Relaxed crystal structures

InGaI3 (P21/c), relaxed in r2SCAN+rVV10:
{"group": "P2_1/n", "cell": {"a": 11.11, "b": 9.078, "c": 7.635, "beta": 92.1}, "sites": [["In", "4e", 0.2465, 0.371, 0.9498], ["Ga", "4e", 0.0573, 0.4072, 0.4299], ["I", "4e", 0.2709, 0.5086, 0.3672], ["I", "4e", 0.9561, 0.3094, 0.14], ["I", "4e", 0.07, 0.1773, 0.6373]]}

InGaS2 (C2/c), relaxed in r2SCAN+rVV10:
{"group": "C2/c", "cell": {"a": 10.202, "b": 10.204, "c": 15.152, "beta": 94.87}, "sites": [["In", "8f", 0.4447, 0.1862, 0.102], ["In", "8f", 0.2549, 0.1132, 0.6201], ["Ga", "8f", 0.3907, 0.2199, 0.8359], ["Ga", "8f", 0.1354, 0.0334, 0.3373], ["S", "4e", 0, 0.901, 0.25], ["S", "4e", 0, 0.4194, 0.25], ["S", "8f", 0.2386, 0.3931, 0.0747], ["S", "8f", 0.2579, 0.1608, 0.2525], ["S", "8f", 0.468, 0.3345, 0.5703]]}

InGaS2 (I4/mcm), relaxed in r2SCAN+rVV10:
{"group": "I4/mcm", "cell": {"a": 7.82, "c": 5.875}, "sites": [["In", "4c", 0, 0, 0], ["Ga", "4b", 0, 0.5, 0.25], ["S", "8h", 0.1578, 0.6578, 0]]}

InGa3S6 (Pc), relaxed in r2SCAN+rVV10:
{"group": "Pn", "cell": {"a": 11.34, "b": 6.54, "c": 7.142, "beta": 121.15}, "sites": [["In", "2a", 0.044, 0.1427, 0.12], ["Ga", "2a", 0.5479, 0.6552, 0.1247], ["Ga", "2a", 0.2035, 0.6712, 0.1096], ["Ga", "2a", 0.7027, 0.1925, 0.1191], ["S", "2a", -0.0018, 0.8105, 0.9584], ["S", "2a", 0.5025, 0.35, 0.9723], ["S", "2a", 0.3417, 0.8305, -0.0006], ["S", "2a", 0.8302, 0.3473, 0.989], ["S", "2a", 0.6806, 0.8486, 0.026], ["S", "2a", 0.1852, 0.3339, 0.9999]]}

InGa2S4 (Imm2), relaxed in r2SCAN+rVV10:
{"group": "Imm2", "cell": {"a": 10.954, "b": 11.05, "c": 5.367}, "sites": [["In", "2a", 0, 0, 0], ["In", "2b", 0, 0.5, 0.4363], ["Ga", "8e", 0.1764, 0.1746, 0.5023], ["S", "4c", 0.1885, 0, 0.7426], ["S", "4d", 0, 0.1848, 0.2627], ["S", "8e", 0.1591, 0.3344, 0.7558]]}

InGa3S5 (R32), relaxed in r2SCAN+rVV10:
{"group": "R32", "cell": {"a": 13.325, "c": 16.325}, "sites": [["In", "3a", 0, 0, 0], ["In", "9e", 0.2616, 0, 0.5], ["Ga", "18f", 0.9416, 0.8149, 0.7273], ["Ga", "18f", 0.0617, 0.7514, 0.0856], ["S", "6c", 0, 0, 0.3297], ["S", "18f", 0.8653, 0.6399, 0.0479], ["S", "18f", 0.9013, 0.8232, 0.862], ["S", "9d", 0.4476, 0, 0], ["S", "9e", 0.7995, 0, 0.5]]}

InGa3S5 (P21), relaxed in r2SCAN+rVV10:
{"group": "P2_1", "cell": {"a": 7.282, "b": 5.983, "c": 9.623, "beta": 99.72}, "sites": [["In", "2a", 0.0682, 0.09, 0.8917], ["Ga", "2a", 0.5299, 0.1916, 0.1063], ["Ga", "2a", 0.8558, 0.1656, 0.4227], ["Ga", "2a", 0.3592, 0.176, 0.4289], ["S", "2a", 0.4552, 0.0704, 0.882], ["S", "2a", 0.826, 0.0778, 0.198], ["S", "2a", 0.2957, 0.0596, 0.2107], ["S", "2a", 0.6411, 0.0663, 0.5619], ["S", "2a", 0.1345, 0.0603, 0.5602]]}

InGa3S5 (C2), relaxed in r2SCAN+rVV10:
{"group": "I2", "cell": {"a": 10.49, "b": 5.056, "c": 15.456, "beta": 90.37}, "sites": [["In", "4c", 0.0887, 0.1, 0.7307], ["Ga", "2a", 0, 0.2653, 0], ["Ga", "2b", 0.5, 0.1907, 0], ["Ga", "4c", 0.2457, 0.7286, -0.0063], ["Ga", "4c", 0.7494, 0.2222, 0.8304], ["S", "4c", 0.8833, -0.0298, 0.9136], ["S", "4c", 0.123, 0.487, 0.9068], ["S", "4c", 0.3695, -0.0218, 0.9078], ["S", "4c", 0.6175, 0.4811, 0.9142], ["S", "4c", 0.8822, 0.4793, 0.7533]]}

InGa3Se5 (C2), relaxed in r2SCAN+rVV10:
{"group": "I2", "cell": {"a": 11.044, "b": 5.296, "c": 16.124, "beta": 90.01}, "sites": [["In", "4c", 0.0784, 0.1, 0.7242], ["Ga", "2a", 0, 0.2799, 0], ["Ga", "2b", 0.5, 0.1985, 0], ["Ga", "4c", 0.2441, 0.7426, 0.9927], ["Ga", "4c", 0.7509, 0.2326, 0.8314], ["Se", "4c", 0.8877, 0.9763, 0.9119], ["Se", "4c", 0.1233, 0.4995, 0.9032], ["Se", "4c", 0.368, 0.9958, 0.9044], ["Se", "4c", 0.617, 0.4975, 0.9142], ["Se", "4c", 0.8845, 0.496, 0.7537]]}

InGa2S4 (P1), relaxed in r2SCAN+rVV10:
{"group": "P1", "cell": {"a": 6.434, "b": 6.367, "c": 8.561, "alpha": 74.32, "beta": 100.17, "gamma": 99.94}, "sites": [["In", "1a", 0.049, 0.866, 0.988], ["In", "1a", 0.8836, 0.7528, 0.5447], ["Ga", "1a", 0.7526, 0.3327, 0.2865], ["Ga", "1a", 0.3151, 0.5445, 0.4187], ["Ga", "1a", 0.4556, 0, 0.6408], ["Ga", "1a", 0.5661, 0.4511, 0.8696], ["S", "1a", 0.532, 0.1895, 0.1016], ["S", "1a", 0.088, 0.4287, 0.2212], ["S", "1a", 0.6346, 0.6455, 0.3149], ["S", "1a", 0.2283, 0.8776, 0.431], ["S", "1a", 0.7819, 0.1113, 0.5531], ["S", "1a", 0.3241, 0.3006, 0.6707], ["S", "1a", 0.9052, 0.5074, 0.8129], ["S", "1a", 0.4635, 0.7675, 0.8854]]}

InGa3S5 (P1), relaxed in r2SCAN+rVV10:
{"group": "P1", "cell": {"a": 6.329, "b": 8.166, "c": 10.506, "alpha": 72.02, "beta": 114.84, "gamma": 75.18}, "sites": [["In", "1a", 0.11, 0.89, 0], ["In", "1a", 0.4156, 0.2473, 0.9923], ["Ga", "1a", 0.2448, 0.3859, 0.319], ["Ga", "1a", 0.7649, 0.5255, 0.4317], ["Ga", "1a", 0.2769, 0.6908, 0.5248], ["Ga", "1a", 0.7658, 0.8724, 0.5908], ["Ga", "1a", 0.2593, 0.0493, 0.668], ["Ga", "1a", 0.7539, 0.5656, 0.9187], ["S", "1a", 0.0053, 0.2974, 0.1556], ["S", "1a", 0.4908, 0.4826, 0.2388], ["S", "1a", -0.0046, 0.6397, 0.3331], ["S", "1a", 0.497, 0.8, 0.4131], ["S", "1a", -0.0068, -0.0281, 0.4861], ["S", "1a", 0.5105, 0.1396, 0.5802], ["S", "1a", 0.0125, 0.2862, 0.6804], ["S", "1a", 0.5367, 0.4466, 0.7687], ["S", "1a", 0.0245, 0.6479, 0.8461], ["S", "1a", 0.5253, 0.8254, 0.9234]]}

InGa3Se5 (P1), relaxed in r2SCAN+rVV10:
{"group": "P1", "cell": {"a": 6.636, "b": 8.551, "c": 10.914, "alpha": 72.04, "beta": 114.6, "gamma": 75}, "sites": [["In", "1a", 0.11, 0.89, 0], ["In", "1a", 0.4014, 0.26, 0.9849], ["Ga", "1a", 0.2433, 0.3947, 0.3188], ["Ga", "1a", 0.7614, 0.5368, 0.4302], ["Ga", "1a", 0.2699, 0.7036, 0.5219], ["Ga", "1a", 0.7567, 0.8854, 0.5864], ["Ga", "1a", 0.2506, 0.0592, 0.6653], ["Ga", "1a", 0.7484, 0.5762, 0.9174], ["Se", "1a", 0.0073, 0.3, 0.1549], ["Se", "1a", 0.492, 0.4885, 0.2344], ["Se", "1a", 0.985, 0.6564, 0.3242], ["Se", "1a", 0.4838, 0.8178, 0.4028], ["Se", "1a", 0.9795, 0.9907, 0.4755], ["Se", "1a", 0.5118, 0.1525, 0.5854], ["Se", "1a", 0.0028, 0.2951, 0.6834], ["Se", "1a", 0.5342, 0.4522, 0.7676], ["Se", "1a", 0.0241, 0.6559, 0.8452], ["Se", "1a", 0.5215, 0.8365, 0.9266]]}

InGa3Se5 (P1), relaxed in r2SCAN:
{"group": "P1", "cell": {"a": 6.686, "b": 8.686, "c": 11.117, "alpha": 72.06, "beta": 114.83, "gamma": 75.05}, "sites": [["In", "1a", 0.11, 0.89, 0], ["In", "1a", 0.3809, 0.2762, 0.971], ["Ga", "1a", 0.2293, 0.4037, 0.3196], ["Ga", "1a", 0.7497, 0.5427, 0.4323], ["Ga", "1a", 0.2605, 0.7078, 0.525], ["Ga", "1a", 0.7448, 0.8901, 0.5877], ["Ga", "1a", 0.2394, 0.0644, 0.6635], ["Ga", "1a", 0.7381, 0.5847, 0.9172], ["Se", "1a", -0.0106, 0.3167, 0.1541], ["Se", "1a", 0.4799, 0.4954, 0.2396], ["Se", "1a", 0.9771, 0.6583, 0.3314], ["Se", "1a", 0.4758, 0.8185, 0.4091], ["Se", "1a", 0.9709, 0.9904, 0.4805], ["Se", "1a", 0.4959, 0.1566, 0.5814], ["Se", "1a", -0.0077, 0.2987, 0.6797], ["Se", "1a", 0.5278, 0.4613, 0.7682], ["Se", "1a", 0.01, 0.6636, 0.8437], ["Se", "1a", 0.5095, 0.8444, 0.9214]]}

InGa3Se5 (P3m1), relaxed in r2SCAN+rVV10:
{"group": "P3m1", "cell": {"a": 3.852, "c": 17.543}, "sites": [["In", "1c", "2/3", "1/3", 0.2969], ["Ga", "1b", "1/3", "2/3", 0.0664], ["Ga", "1c", "2/3", "1/3", 0.6186], ["Ga", "1c", "2/3", "1/3", 0.7575], ["Se", "1a", 0, 0, 0.0047], ["Se", "1b", "1/3", "2/3", 0.199], ["Se", "1a", 0, 0, 0.3769], ["Se", "1b", "1/3", "2/3", 0.5559], ["Se", "1b", "1/3", "2/3", 0.8215]]}

InGa3Se5 (I212121), relaxed in r2SCAN+rVV10:
{"group": "I2_12_12_1", "cell": {"a": 5.673, "b": 9.777, "c": 16.62}, "sites": [["In", "4b", 0.25, 0.2098, 0], ["Ga", "4a", 0.5019, 0, 0.25], ["Ga", "4c", 0, 0.25, 0.2649], ["Ga", "4c", 0, 0.25, 0.576], ["Se", "4b", 0.25, 0.9007, 0], ["Se", "8d", 0.2363, 0.4023, 0.3511], ["Se", "8d", 0.2393, 0.1323, 0.1713]]}
